Relaxed structures from a DFT study of the intrinsic stacking fault on (111) in a random zinc-blende Zn0.833Mg0.167Se alloy

They can include metastable forms and reference structures, such as a clean host or a free molecule. Learned potentials proposed many of the starting structures, and made any amorphous part.

The alloy (Mg12Se72Zn60), relaxed in r2SCAN:
144
Lattice="12.1204 -6.9977 0 0 13.9954 0 2.0201 1.1663 19.8069" pbc="T T T"
Mg 8.062 -2.338 0.402
Zn 2.026 1.16 0.404
Zn 6.022 1.193 0.424
Mg 10.118 1.198 0.416
Zn 0.053 4.64 0.434
Zn 4.029 4.664 0.412
Zn 8.044 4.687 0.425
Zn 12.157 4.682 0.397
Zn 2.038 8.149 0.401
Zn 6.018 8.133 0.409
Zn 10.147 8.149 0.412
Zn 4.02 11.655 0.431
Se 12.132 -2.319 2.896
Se 8.097 -2.244 2.938
Se 2.025 1.163 2.867
Se 6.043 1.179 2.901
Se 8.004 4.63 2.877
Se 12.207 4.613 2.852
Se 4.007 4.661 2.873
Se 2.012 8.142 2.868
Se 5.995 8.115 2.862
Se 10.18 8.195 2.855
Se 4.055 11.652 2.902
Se 10.116 1.185 2.973
Zn 12.161 -4.642 3.714
Zn 6.059 -1.148 3.717
Zn 4.012 2.346 3.69
Zn 8.071 2.329 3.733
Zn 12.159 2.322 3.737
Zn 2.018 5.833 3.719
Zn 6.009 5.805 3.713
Mg 10.122 5.802 3.716
Zn 4.015 9.299 3.691
Mg 8.075 9.335 3.734
Zn 2.036 12.836 3.698
Zn 10.134 -1.145 3.754
Se 3.945 2.385 6.149
Se 12.09 -4.639 6.186
Se 6.13 -1.216 6.17
Se 10.13 -1.166 6.211
Se 8.175 2.395 6.192
Se 12.167 2.354 6.203
Se 2.006 5.827 6.187
Se 6.053 5.806 6.188
Se 4.046 9.218 6.152
Se 1.945 12.888 6.161
Se 10.107 5.856 6.271
Se 8.081 9.3 6.285
Zn 8.135 -2.356 7.033
Zn 12.132 -2.331 7.038
Zn 1.967 1.204 7.016
Mg 6.054 1.201 6.968
Zn 10.161 1.169 6.997
Zn 4.017 4.684 7.023
Zn 8.088 4.708 7.039
Zn 2.027 8.132 7.024
Zn 6.059 8.117 7.041
Mg 4.008 11.624 6.996
Zn 12.113 4.678 7.051
Zn 10.117 8.178 7.07
Se 8.154 -2.362 9.494
Se 12.153 -2.341 9.505
Se 10.166 1.125 9.457
Se 1.999 1.176 9.487
Se 5.969 1.195 9.508
Se 4.035 4.677 9.496
Se 12.107 4.664 9.515
Se 8.081 4.765 9.497
Se 2.037 8.136 9.489
Se 6.061 8.165 9.504
Se 10.128 8.191 9.524
Se 3.946 11.598 9.55
Zn 12.133 -4.651 10.344
Zn 10.148 -1.18 10.32
Mg 8.08 2.345 10.314
Zn 12.15 2.314 10.277
Zn 3.989 2.36 10.333
Zn 2.027 5.827 10.334
Zn 6.04 5.848 10.331
Zn 10.113 5.877 10.319
Zn 4.037 9.28 10.339
Zn 8.091 9.315 10.318
Zn 1.985 12.852 10.327
Mg 6.042 -1.199 10.353
Se 12.124 2.276 12.725
Se 12.118 -4.618 12.804
Se 10.089 -1.155 12.786
Se 4.032 2.335 12.795
Se 2.024 5.821 12.799
Se 6.059 5.798 12.792
Se 10.106 5.925 12.777
Se 4.115 9.26 12.791
Se 8.076 9.33 12.783
Se 2.022 12.917 12.779
Se 6.05 -1.193 12.907
Se 8.009 2.282 12.864
Zn 10.075 -3.48 13.583
Zn 4.044 0.024 13.649
Zn 12.12 -0.012 13.593
Zn 2.036 3.496 13.611
Zn 6.029 3.486 13.649
Mg 10.09 3.516 13.638
Zn 4.054 6.953 13.624
Zn 8.052 7.006 13.597
Zn 12.131 7.057 13.604
Mg 2.048 10.5 13.624
Zn 6.075 10.464 13.648
Zn 8.07 -0.032 13.674
Se 10.022 -3.454 16.037
Se 4.069 -0.02 16.113
Se 8.079 0 16.128
Se 12.111 0.108 16.056
Se 2.095 3.451 16.063
Se 6.056 3.476 16.114
Se 7.991 6.947 16.059
Se 4.018 6.968 16.087
Se 12.189 6.986 16.062
Se 6.032 10.462 16.105
Se 10.104 3.55 16.185
Se 2.027 10.505 16.185
Zn 8.02 -2.335 16.912
Mg 12.14 -2.308 16.879
Zn 2.067 1.143 16.912
Zn 6.065 1.158 16.942
Zn 10.077 1.21 16.912
Zn 4.058 4.65 16.927
Zn 8.045 4.655 16.942
Zn 6.018 8.136 16.912
Mg 10.075 8.149 16.912
Zn 2.036 8.165 16.922
Zn 4.054 11.658 16.947
Zn 12.141 4.697 16.958
Se 12.197 -2.362 19.425
Se 2.048 1.163 19.376
Se 6.055 1.154 19.412
Se 10.033 1.221 19.358
Se 4.062 4.644 19.393
Se 8.06 4.681 19.404
Se 12.12 4.78 19.405
Se 2.084 8.11 19.378
Se 6.049 8.137 19.374
Se 4.047 11.649 19.405
Se 7.997 11.608 19.373
Se 10.1 8.187 19.471

The alloy (Mg12Se72Zn60), relaxed in r2SCAN:
144
Lattice="12.1204 -6.9977 0 0 13.9954 0 -2.0201 1.1663 19.8066" pbc="T T T"
Zn 10.141 -5.846 0.402
Mg 8.057 -2.337 0.409
Zn 2.029 1.162 0.431
Zn 6.023 1.188 0.408
Mg 10.113 1.197 0.408
Zn 0.05 4.646 0.432
Zn 4.028 4.661 0.417
Zn 8.041 4.681 0.427
Zn 2.045 8.149 0.401
Zn 6.015 8.134 0.413
Zn 0.036 11.681 0.413
Zn 4.028 11.653 0.412
Se 10.172 -5.797 2.842
Se 4.081 -2.349 2.875
Se 8.087 -2.238 2.947
Se 2.038 1.166 2.903
Se 6.053 1.168 2.878
Se 7.998 4.618 2.879
Se 0.007 4.693 2.893
Se 4.01 4.657 2.878
Se 2.03 8.141 2.869
Se 5.991 8.122 2.867
Se 0.089 11.609 2.873
Se 10.1 1.181 2.963
Mg 8.072 -4.654 3.736
Zn 2.078 -1.185 3.684
Zn 6.051 -1.138 3.733
Zn 4.059 2.344 3.702
Zn 8.056 2.316 3.744
Zn 0.022 2.369 3.696
Zn 2.02 5.832 3.722
Zn 6.011 5.81 3.71
Mg 10.106 5.808 3.706
Zn 0.034 9.291 3.712
Zn 4.019 9.319 3.711
Zn 10.124 -1.141 3.761
Se 2.101 12.775 6.143
Se 6.077 -1.156 6.196
Se 10.092 -1.173 6.221
Se 8.109 2.35 6.209
Se -0.09 2.385 6.157
Se 4.141 2.397 6.166
Se 2.02 5.811 6.19
Se 6.062 5.858 6.182
Se 0.016 9.225 6.168
Se 4.041 9.308 6.182
Se 8.047 -4.642 6.287
Se 10.026 5.888 6.254
Zn 10.106 1.143 7.021
Mg 2.026 1.197 6.953
Zn 6.106 1.168 7.006
Zn -0.01 4.682 7.036
Zn 4.062 4.71 7.008
Zn 8.043 4.677 7.049
Zn 2.041 8.128 7.021
Zn 6.043 8.165 7.045
Mg -0.011 11.626 7.02
Zn 4.096 11.628 7.008
Zn 10.062 -5.788 7.069
Zn 8.077 -2.313 7.056
Se 10.085 -5.817 9.527
Se 4.114 -2.374 9.471
Se 8.107 -2.331 9.521
Se 6.119 1.124 9.461
Se 10.116 1.144 9.489
Se 1.932 1.192 9.496
Se -0.001 4.678 9.506
Se 8.052 4.666 9.515
Se 4.046 4.764 9.472
Se 2.028 8.168 9.488
Se 6.071 8.182 9.505
Se -0.087 11.599 9.568
Zn 8.076 -4.651 10.335
Zn 6.096 -1.181 10.322
Zn 10.109 -1.165 10.337
Zn 8.105 2.316 10.276
Zn -0.038 2.362 10.347
Mg 4.035 2.351 10.31
Zn 10.06 5.848 10.329
Zn 2.01 5.851 10.318
Zn 6.063 5.876 10.324
Zn 0.002 9.277 10.336
Zn 4.049 9.313 10.32
Mg 2.013 12.797 10.353
Se 8.082 2.275 12.724
Se 8.071 -4.62 12.8
Se 6.042 -1.155 12.787
Se 10.105 -1.178 12.802
Se -0.006 2.335 12.805
Se 2.022 5.799 12.784
Se 6.063 5.927 12.78
Se 10.098 5.914 12.784
Se 0.077 9.255 12.789
Se 4.033 9.332 12.782
Se 3.967 2.286 12.86
Se 2.01 12.803 12.906
Zn 6.033 -3.48 13.584
Zn 10.111 -3.505 13.61
Zn 0.001 0.021 13.649
Zn 8.077 -0.014 13.589
Mg 6.049 3.517 13.637
Mg 10.129 3.497 13.624
Zn 0.016 6.948 13.625
Zn 4.009 7.008 13.597
Zn 8.09 7.058 13.607
Zn 2.032 10.464 13.647
Zn 4.026 -0.028 13.674
Zn 1.99 3.491 13.651
Se 5.984 -3.455 16.036
Se 10.175 -3.548 16.065
Se 4.037 0.002 16.126
Se 8.074 0.107 16.052
Se 2.017 3.479 16.115
Se 3.952 6.948 16.058
Se -0.02 6.965 16.088
Se 8.152 6.988 16.066
Se 1.991 10.461 16.104
Se 0.029 13.974 16.113
Se 10.109 3.507 16.184
Se 6.067 3.552 16.185
Zn 10.151 -5.855 16.921
Mg 8.1 -2.307 16.88
Zn 2.022 1.16 16.939
Zn 6.039 1.209 16.903
Zn 10.119 1.167 16.921
Zn 0.017 4.647 16.933
Zn 4.007 4.656 16.941
Zn 1.979 8.135 16.912
Mg 6.035 8.149 16.914
Zn 0.013 11.657 16.949
Zn 3.982 11.66 16.904
Zn 8.104 4.699 16.96
Se 5.993 1.216 19.347
Se 10.132 -5.833 19.388
Se 8.152 -2.357 19.425
Se 2.009 1.156 19.408
Se 0.019 4.642 19.4
Se 4.017 4.68 19.401
Se 8.082 4.783 19.408
Se -1.955 8.115 19.377
Se 2.011 8.133 19.375
Se 0.004 11.65 19.407
Se 3.963 11.603 19.363
Se 6.055 8.183 19.473

The alloy (Mg12Se72Zn60), relaxed in r2SCAN:
144
Lattice="12.1204 -6.9977 0 0 13.9954 0 0 -2.3326 19.8075" pbc="T T T"
Zn 10.147 -5.848 0.41
Zn 4.024 -2.337 0.435
Mg 8.058 -2.338 0.414
Zn 2.029 1.163 0.408
Zn 6.02 1.192 0.406
Mg 10.113 1.195 0.411
Zn 0.046 4.638 0.432
Zn 4.032 4.656 0.413
Zn 8.046 4.682 0.425
Zn 2.038 8.148 0.417
Zn 6.02 8.129 0.406
Zn 0.037 11.682 0.39
Se 0.084 11.618 2.842
Se 10.183 -5.801 2.852
Se 4.065 -2.33 2.908
Se 2.035 1.171 2.873
Se 6.044 1.181 2.875
Se 4.016 4.643 2.873
Se 8.007 4.623 2.878
Se 0 4.676 2.893
Se 2.011 8.144 2.89
Se 5.999 8.111 2.858
Se 8.091 -2.238 2.953
Se 10.098 1.183 2.966
Mg 8.078 -4.661 3.729
Zn 2.033 -1.154 3.688
Zn 6.064 -1.118 3.733
Zn 4.036 2.33 3.712
Zn 8.051 2.321 3.736
Zn 0.042 2.352 3.716
Zn 2.021 5.809 3.699
Zn 6.013 5.799 3.71
Mg 10.12 5.803 3.718
Zn 0.011 9.329 3.722
Zn 4.03 9.311 3.688
Zn 10.132 -1.139 3.766
Se 1.928 -1.112 6.149
Se 4.117 9.276 6.146
Se 12.107 -4.67 6.189
Se 10.143 -1.151 6.226
Se 6.154 -1.097 6.192
Se 4.037 2.31 6.182
Se 8.08 2.361 6.2
Se 12.056 2.397 6.18
Se 2.028 5.721 6.156
Se 6.057 5.807 6.183
Se 8.104 -4.668 6.278
Se 10.067 5.859 6.273
Mg 4.036 -2.303 6.96
Zn 8.129 -2.324 7.022
Zn 2.001 1.189 7.023
Zn 6.076 1.217 7.024
Zn 10.083 1.188 7.027
Zn 0.012 4.632 7.027
Zn 4.055 4.626 7.012
Zn 8.066 4.672 7.046
Zn 12.081 4.703 7.045
Mg 2 8.127 6.997
Zn 6.104 8.12 7.031
Zn 10.117 -5.82 7.081
Se 10.137 -5.834 9.538
Se 8.141 -2.367 9.477
Se 3.95 -2.308 9.501
Se 2.018 1.179 9.497
Se 10.08 1.172 9.499
Se 6.065 1.269 9.483
Se 0.019 4.638 9.492
Se 4.047 4.67 9.482
Se 8.092 4.688 9.506
Se 12.104 4.674 9.508
Se 1.927 8.099 9.55
Se 6.127 8.121 9.491
Zn 8.118 -4.68 10.321
Zn 10.132 -1.176 10.275
Zn 1.976 -1.138 10.339
Mg 6.052 -1.147 10.314
Zn 0.017 2.333 10.347
Zn 12.081 2.349 10.327
Zn 4.026 2.355 10.319
Zn 8.09 2.38 10.318
Zn 2.024 5.781 10.332
Zn 6.066 5.81 10.326
Zn 10.102 5.838 10.337
Mg 4.022 9.295 10.356
Se 10.108 -1.221 12.724
Se 8.065 -4.654 12.789
Se 2.012 -1.165 12.799
Se 0.008 2.322 12.809
Se 4.041 2.301 12.784
Se 8.085 2.425 12.775
Se 2.1 5.759 12.786
Se 6.055 5.829 12.787
Se 10.093 5.873 12.801
Se 0 9.412 12.78
Se 5.986 -1.215 12.864
Se 4.029 9.302 12.908
Zn 10.099 -3.511 13.59
Zn 0.012 -0.006 13.609
Zn 4.008 -0.01 13.649
Mg 8.071 0.016 13.633
Zn 2.039 3.454 13.627
Zn 6.031 3.505 13.597
Zn 10.111 3.555 13.604
Mg 0.033 6.996 13.627
Zn 8.055 7.016 13.585
Zn 2.021 10.518 13.648
Zn 6.047 -3.53 13.674
Zn 4.055 6.964 13.651
Se 8.002 7.044 16.039
Se 6.057 -3.497 16.128
Se 10.094 -3.389 16.054
Se 0.074 -0.046 16.062
Se 4.036 -0.02 16.113
Se 2 3.471 16.089
Se 5.971 3.45 16.059
Se 10.171 3.487 16.062
Se 4.014 6.963 16.109
Se 2.048 10.475 16.113
Se 8.086 0.051 16.181
Se 0.011 7.006 16.187
Mg 10.119 -5.805 16.88
Zn 4.042 -2.34 16.937
Zn 8.059 -2.29 16.907
Zn 2.037 1.152 16.927
Zn 6.027 1.157 16.937
Zn 3.999 4.637 16.919
Zn 0.018 4.667 16.926
Mg 8.057 4.65 16.912
Zn 6.001 8.164 16.914
Zn 0.048 11.642 16.911
Zn 10.122 1.198 16.955
Zn 2.037 8.159 16.953
Se 10.169 -5.861 19.426
Se 4.031 -2.346 19.406
Se 8.011 -2.284 19.351
Se 2.039 1.146 19.393
Se 6.043 1.182 19.397
Se 10.101 1.279 19.401
Se 0.065 4.612 19.384
Se 4.027 4.634 19.383
Se 2.03 8.148 19.412
Se 5.978 8.107 19.376
Se 0.031 11.662 19.375
Se 8.082 4.684 19.471

The alloy (Mg12Se72Zn60), relaxed in r2SCAN:
144
Lattice="12.1204 -6.9977 0 0 13.9954 0 -2.0201 1.1663 19.8079" pbc="T T T"
Zn 10.148 -5.85 0.417
Mg 8.062 -2.34 0.399
Zn 2.029 1.166 0.409
Zn 6.017 1.188 0.419
Mg 10.109 1.193 0.403
Zn 0.054 4.646 0.439
Zn 4.03 4.667 0.413
Zn 8.044 4.677 0.432
Zn 6.022 8.133 0.402
Zn 2.042 8.155 0.41
Zn 0.033 11.678 0.391
Zn 4.021 11.656 0.423
Se 0.078 11.607 2.845
Se 10.184 -5.806 2.861
Se 4.057 -2.334 2.891
Se 8.093 -2.249 2.935
Se 2.036 1.177 2.874
Se 6.033 1.169 2.892
Se 7.998 4.613 2.886
Se 0.013 4.689 2.902
Se 4.007 4.672 2.874
Se 5.999 8.122 2.854
Se 2.018 8.163 2.88
Se 10.084 1.173 2.958
Mg 8.078 -4.661 3.73
Zn 2.034 -1.157 3.67
Zn 6.059 -1.15 3.716
Zn 8.045 2.308 3.744
Zn 0.042 2.361 3.704
Zn 4.034 2.36 3.697
Zn 6.014 5.814 3.703
Mg 10.113 5.792 3.713
Zn 2.02 5.85 3.714
Zn 0.003 9.304 3.707
Zn 4.034 9.323 3.692
Zn 10.126 -1.147 3.754
Se 1.941 -1.12 6.125
Se 6.129 -1.215 6.168
Se 10.115 -1.187 6.209
Se 8.058 2.319 6.207
Se -0.003 2.358 6.17
Se 4.037 2.45 6.158
Se 2.02 5.873 6.177
Se 6.073 5.851 6.171
Se -0.082 9.284 6.161
Se 4.123 9.299 6.151
Se 10.076 5.814 6.267
Se 8.115 9.308 6.279
Zn 6.101 -3.521 7.039
Zn 10.118 -3.499 7.049
Zn -0.045 0.04 7.003
Mg 4.054 0.029 6.974
Zn 8.104 -0.018 7.011
Zn 6.076 3.545 7.002
Zn 10.073 3.476 7.043
Zn 1.991 3.553 6.985
Zn -0.012 6.985 7.017
Zn 4.059 6.991 7.007
Mg 2.012 10.471 6.987
Zn 8.071 6.988 7.061
Se 1.942 3.543 9.447
Se 10.079 -3.481 9.512
Se 4.112 -0.046 9.511
Se 8.097 -0.01 9.481
Se -0.053 0.055 9.463
Se 10.135 3.502 9.51
Se 6.142 3.561 9.466
Se -0.017 6.985 9.486
Se 4.035 6.978 9.481
Se 8.073 7.019 9.515
Se 2.027 10.4 9.532
Se 6.056 10.482 9.509
Zn 8.076 -4.654 10.331
Zn 6.109 -1.191 10.342
Zn 10.1 -1.163 10.333
Zn 8.114 2.323 10.276
Zn -0.035 2.361 10.319
Mg 4.043 2.361 10.308
Zn 1.999 5.843 10.311
Zn 6.067 5.87 10.318
Zn 10.09 5.856 10.299
Zn 0.006 9.283 10.334
Zn 4.057 9.288 10.34
Mg 2.005 12.807 10.356
Se 8.077 2.266 12.727
Se 8.081 -4.623 12.8
Se 6.054 -1.165 12.807
Se 10.106 -1.178 12.802
Se 0.003 2.331 12.787
Se 2.023 5.802 12.782
Se 6.063 5.929 12.777
Se 10.112 5.913 12.762
Se 0.076 9.261 12.79
Se 4.046 9.324 12.803
Se 3.954 2.284 12.859
Se 2.004 12.803 12.909
Zn 6.047 -3.489 13.604
Zn 10.122 -3.507 13.603
Zn 8.084 -0.018 13.607
Mg 6.042 3.515 13.621
Mg 10.124 3.498 13.614
Zn 0.017 6.953 13.622
Zn 4.011 7.002 13.611
Zn 8.1 7.051 13.595
Zn 2.037 10.462 13.646
Zn 0.001 0.024 13.653
Zn 4.028 -0.032 13.666
Zn 1.985 3.495 13.654
Se 5.988 -3.457 16.054
Se 10.179 -3.548 16.058
Se 4.036 0.001 16.122
Se 8.076 0.108 16.066
Se 2.015 3.479 16.116
Se 3.952 6.945 16.069
Se -0.02 6.969 16.086
Se 8.154 6.983 16.055
Se 1.993 10.463 16.103
Se 0.027 13.976 16.114
Se 6.062 3.549 16.174
Se 10.108 3.507 16.177
Zn 10.147 -5.853 16.914
Mg 8.108 -2.309 16.886
Zn 2.023 1.159 16.937
Zn 6.034 1.211 16.904
Zn 10.122 1.171 16.926
Zn 0.017 4.652 16.929
Zn 4.007 4.651 16.945
Zn 1.978 8.138 16.914
Mg 6.041 8.142 16.918
Zn 0.013 11.657 16.944
Zn 3.981 11.662 16.909
Zn 8.099 4.694 16.95
Se 5.986 1.216 19.349
Se 10.131 -5.833 19.379
Se 8.161 -2.364 19.432
Se 2.01 1.154 19.405
Se 0.021 4.648 19.394
Se 4.018 4.678 19.406
Se 8.077 4.777 19.398
Se -1.952 8.115 19.383
Se 2.009 8.139 19.376
Se 3.958 11.607 19.369
Se 0.006 11.65 19.402
Se 6.064 8.179 19.478

The alloy (Mg12Se72Zn60), relaxed in r2SCAN:
144
Lattice="12.1204 -6.9977 0 0 13.9954 0 0 -2.3326 19.809" pbc="T T T"
Zn 10.151 -5.849 0.414
Zn 4.023 -2.338 0.425
Mg 8.057 -2.335 0.411
Zn 2.028 1.169 0.401
Zn 6.017 1.19 0.413
Mg 10.107 1.194 0.406
Zn 0.051 4.644 0.441
Zn 4.03 4.669 0.409
Zn 8.046 4.681 0.426
Zn 6.019 8.135 0.406
Zn 2.04 8.154 0.411
Zn 0.032 11.678 0.39
Se 0.078 11.602 2.843
Se 10.194 -5.809 2.857
Se 4.061 -2.337 2.894
Se 8.088 -2.247 2.95
Se 2.039 1.176 2.863
Se 6.036 1.168 2.886
Se 8.007 4.615 2.88
Se 0.011 4.681 2.905
Se 4.01 4.673 2.869
Se 5.995 8.119 2.858
Se 2.017 8.154 2.882
Se 10.084 1.17 2.961
Mg 8.084 -4.67 3.716
Zn 2.034 -1.157 3.656
Zn 6.054 -1.143 3.733
Zn 8.044 2.311 3.736
Zn 0.05 2.354 3.714
Zn 4.036 2.36 3.681
Zn 2.018 5.84 3.715
Zn 6.021 5.807 3.701
Mg 10.12 5.793 3.717
Zn 0.004 9.301 3.709
Zn 4.027 9.319 3.697
Zn 10.128 -1.15 3.761
Se 1.942 -1.114 6.106
Se 4.038 2.445 6.137
Se 6.121 -1.198 6.191
Se 10.122 -1.19 6.217
Se 0.012 2.346 6.182
Se 8.054 2.332 6.196
Se 12.04 2.286 6.164
Se 6.087 5.834 6.17
Se 2.016 5.854 6.178
Se 4.111 9.293 6.159
Se 8.132 -4.706 6.262
Se 10.089 5.821 6.272
Zn 12.094 -6.969 7.031
Zn 6.119 -3.534 6.993
Zn 10.128 -3.51 7.041
Mg 4.026 0.046 6.991
Zn 8.119 0.004 7.005
Zn 2.011 3.533 7.002
Zn 6.06 3.528 7.012
Zn 10.07 3.482 7.03
Zn -0.001 6.987 7.027
Zn 4.065 6.965 6.981
Mg 2.001 10.495 6.99
Zn 8.077 6.976 7.075
Se 6.129 -3.545 9.445
Se 4.047 6.898 9.443
Se 12.097 -6.977 9.501
Se 10.123 -3.505 9.5
Se 3.957 0.043 9.536
Se 8.166 0.06 9.47
Se 2.003 3.488 9.475
Se 6.05 3.478 9.483
Se 10.102 3.518 9.493
Se 0.037 7.014 9.498
Se 8.071 6.975 9.532
Se 1.965 10.552 9.537
Zn 8.115 -4.683 10.32
Mg 6.072 -1.152 10.314
Zn 10.142 -1.167 10.277
Zn 0.004 2.335 10.337
Zn 4.015 2.359 10.336
Zn 8.094 2.377 10.31
Zn 12.101 2.353 10.325
Zn 2.033 5.794 10.3
Zn 6.056 5.79 10.323
Zn 10.101 5.837 10.329
Mg 4.039 9.293 10.333
Zn 1.968 -1.131 10.365
Se 10.101 -1.228 12.728
Se 8.068 -4.658 12.791
Se 2.011 -1.165 12.822
Se 0.007 2.323 12.805
Se 4.041 2.312 12.801
Se 8.08 2.434 12.771
Se 2.103 5.77 12.763
Se 6.056 5.831 12.789
Se 10.099 5.874 12.799
Se 0.001 9.408 12.781
Se 5.976 -1.221 12.864
Se 4.028 9.302 12.892
Zn 10.1 -3.515 13.599
Zn 0.01 -0.002 13.62
Mg 8.063 0.02 13.618
Zn 2.033 3.468 13.622
Zn 6.031 3.513 13.611
Zn 10.111 3.555 13.603
Mg 0.031 6.99 13.617
Zn 4.054 6.967 13.646
Zn 8.06 7.012 13.588
Zn 6.047 -3.536 13.671
Zn 4.007 -0.002 13.656
Zn 2.022 10.512 13.65
Se 8.004 7.041 16.041
Se 6.055 -3.5 16.123
Se 10.093 -3.391 16.061
Se 0.072 -0.045 16.071
Se 4.037 -0.018 16.119
Se 1.997 3.476 16.085
Se 5.974 3.45 16.07
Se 10.171 3.486 16.06
Se 4.012 6.965 16.102
Se 2.049 10.473 16.113
Se 8.082 0.051 16.171
Se 0.009 7.003 16.18
Mg 10.117 -5.805 16.891
Zn 4.042 -2.34 16.937
Zn 8.054 -2.288 16.902
Zn 2.037 1.157 16.927
Zn 6.028 1.155 16.945
Zn 10.119 1.194 16.948
Zn 3.998 4.641 16.914
Mg 8.06 4.65 16.92
Zn 0.017 4.668 16.929
Zn 2.033 8.157 16.949
Zn 6.001 8.162 16.91
Zn 0.048 11.639 16.912
Se 8.006 -2.282 19.348
Se 10.173 -5.859 19.437
Se 4.03 -2.345 19.405
Se 2.04 1.154 19.392
Se 6.039 1.182 19.406
Se 10.097 1.278 19.396
Se 0.064 4.616 19.387
Se 4.027 4.643 19.376
Se 5.979 8.109 19.371
Se 2.027 8.151 19.406
Se 0.031 11.661 19.377
Se 8.083 4.686 19.48

The alloy (Mg12Se72Zn60), relaxed in r2SCAN:
144
Lattice="12.1204 -6.9977 0 0 13.9954 0 2.0201 1.1663 19.8087" pbc="T T T"
Mg 8.058 -2.337 0.406
Zn 2.026 1.164 0.404
Zn 6.019 1.189 0.416
Mg 10.107 1.194 0.411
Zn 0.054 4.642 0.437
Zn 4.029 4.669 0.407
Zn 8.044 4.679 0.431
Zn 12.151 4.678 0.39
Zn 6.019 8.135 0.404
Zn 10.149 8.146 0.416
Zn 2.039 8.153 0.408
Zn 4.021 11.656 0.421
Se 12.198 4.605 2.844
Se 12.138 -2.316 2.9
Se 8.088 -2.246 2.943
Se 2.035 1.172 2.867
Se 6.038 1.169 2.89
Se 8.003 4.616 2.886
Se 4.011 4.673 2.866
Se 5.997 8.125 2.856
Se 2.017 8.155 2.878
Se 10.191 8.191 2.86
Se 4.058 11.659 2.889
Se 10.087 1.175 2.967
Zn 12.17 -4.64 3.716
Zn 10.132 -1.152 3.746
Zn 6.051 -1.147 3.726
Zn 8.045 2.313 3.748
Zn 12.13 2.306 3.715
Zn 4.032 2.358 3.676
Zn 2.023 5.842 3.717
Zn 6.016 5.815 3.7
Mg 10.118 5.796 3.713
Zn 4.026 9.321 3.69
Mg 8.083 9.332 3.724
Zn 2.034 12.834 3.664
Se 4.026 2.441 6.13
Se 4.104 9.295 6.149
Se 1.943 12.869 6.117
Se 12.129 -4.646 6.185
Se 6.112 -1.212 6.182
Se 10.127 -1.198 6.198
Se 8.053 2.33 6.213
Se 12.052 2.287 6.171
Se 6.073 5.849 6.168
Se 2.023 5.858 6.18
Se 10.086 5.827 6.266
Se 8.125 9.298 6.272
Mg 4.028 0.044 6.99
Zn 8.118 -0.024 6.977
Zn 12.116 -0.018 7.015
Zn 2.009 3.54 7.009
Zn 6.039 3.54 6.99
Zn 10.083 3.49 7.027
Zn 4.058 6.985 7.002
Zn 12.096 7.031 7.02
Mg 2.014 10.487 7.024
Zn 6.1 10.452 7.006
Zn 10.125 -3.506 7.054
Zn 8.071 6.979 7.068
Se 8.156 -0.053 9.432
Se 10.107 -3.513 9.516
Se 12.139 -0.004 9.482
Se 3.982 0.055 9.537
Se 1.993 3.521 9.483
Se 5.976 3.541 9.451
Se 10.186 3.55 9.487
Se 4.022 6.984 9.476
Se 8.065 6.969 9.523
Se 12.127 7.031 9.488
Se 6.062 10.398 9.464
Se 2.059 10.517 9.585
Zn 12.125 -4.653 10.335
Mg 6.061 -1.197 10.332
Zn 10.142 -1.182 10.32
Mg 8.077 2.343 10.289
Zn 12.156 2.319 10.302
Zn 3.995 2.376 10.332
Zn 2.018 5.832 10.325
Zn 6.026 5.835 10.326
Zn 10.123 5.874 10.31
Zn 4.061 9.282 10.334
Zn 8.087 9.299 10.317
Zn 1.997 12.87 10.353
Se 12.114 2.263 12.748
Se 12.121 -4.62 12.801
Se 10.088 -1.159 12.79
Se 4.037 2.341 12.797
Se 7.988 2.278 12.844
Se 2.024 5.822 12.796
Se 6.06 5.8 12.792
Se 10.108 5.932 12.773
Se 4.13 9.26 12.789
Se 8.082 9.332 12.786
Se 2.021 12.917 12.802
Se 6.048 -1.194 12.891
Zn 10.082 -3.483 13.59
Zn 4.048 0.028 13.649
Zn 12.119 -0.025 13.608
Zn 2.038 3.498 13.611
Mg 10.072 3.516 13.616
Zn 4.054 6.954 13.625
Zn 8.052 7.009 13.599
Zn 12.13 7.06 13.616
Mg 2.05 10.489 13.613
Zn 6.084 10.467 13.649
Zn 8.066 -0.033 13.665
Zn 6.027 3.493 13.656
Se 10.026 -3.454 16.043
Se 4.072 -0.019 16.112
Se 8.077 0.002 16.119
Se 12.115 0.103 16.067
Se 2.097 3.452 16.064
Se 6.059 3.479 16.118
Se 7.992 6.949 16.061
Se 4.018 6.971 16.087
Se 12.189 6.987 16.07
Se 6.035 10.466 16.104
Se 10.101 3.55 16.17
Se 2.029 10.503 16.179
Zn 8.023 -2.331 16.908
Mg 12.143 -2.312 16.89
Zn 2.07 1.143 16.913
Zn 6.066 1.159 16.939
Zn 10.076 1.212 16.903
Zn 4.059 4.652 16.927
Zn 8.049 4.656 16.944
Zn 12.139 4.692 16.949
Zn 6.019 8.14 16.91
Mg 10.075 8.149 16.922
Zn 2.038 8.168 16.928
Zn 4.053 11.658 16.944
Se 10.027 1.217 19.348
Se 12.195 -2.363 19.436
Se 2.049 1.162 19.378
Se 6.051 1.154 19.406
Se 4.061 4.647 19.392
Se 8.059 4.68 19.405
Se 12.115 4.775 19.398
Se 2.083 8.113 19.386
Se 6.048 8.141 19.373
Se 4.045 11.649 19.402
Se 7.998 11.608 19.368
Se 10.101 8.182 19.481
